Relaxed crystal structures

InSb (Cmcm), relaxed in r2SCAN:
{"group": "Cmcm", "cell": {"a": 6.066, "b": 6.129, "c": 18.746}, "sites": [["In", "4c", 0, 0.0486, 0.25], ["In", "8f", 0, 0.4715, 0.0912], ["Sb", "4c", 0, 0.547, 0.25], ["Sb", "8f", 0, 0.9706, 0.0755]]}

InSb (P4/mmm), relaxed in r2SCAN:
{"group": "P4/mmm", "cell": {"a": 4.309, "c": 9.414}, "sites": [["In", "1b", 0, 0, 0.5], ["Sb", "1d", 0.5, 0.5, 0.5], ["In", "2h", 0.5, 0.5, 0.1806], ["Sb", "2g", 0, 0, 0.1516]]}

InSb (C2/m), relaxed in r2SCAN:
{"group": "C2/m", "cell": {"a": 6.386, "b": 6.06, "c": 6.418, "beta": 115.46}, "sites": [["Sb", "4i", 0.2162, 0, 0.227], ["In", "4i", 0.2763, 0, 0.7332]]}

InSb (P4/nmm), relaxed in r2SCAN:
{"group": "P4/nmm", "origin": 1, "cell": {"a": 4.805, "c": 5.192}, "sites": [["In", "2a", 0, 0, 0], ["Sb", "2c", 0, 0.5, 0.3399]]}

InSb (Pm-3m), relaxed in r2SCAN:
{"group": "Pm-3m", "cell": {"a": 3.777}, "sites": [["In", "1a", 0, 0, 0], ["Sb", "1b", 0.5, 0.5, 0.5]]}

InSb (P63/mmc), relaxed in r2SCAN:
{"group": "P6_3/mmc", "cell": {"a": 4.241, "c": 7.323}, "sites": [["In", "2a", 0, 0, 0], ["Sb", "2c", "1/3", "2/3", 0.25]]}

InSb (Pmma), relaxed in r2SCAN:
{"group": "Pmma", "cell": {"a": 5.879, "b": 6.119, "c": 3.109}, "sites": [["Sb", "2e", 0.25, 0, 0.0963], ["In", "2f", 0.25, 0.5, 0.2421]]}
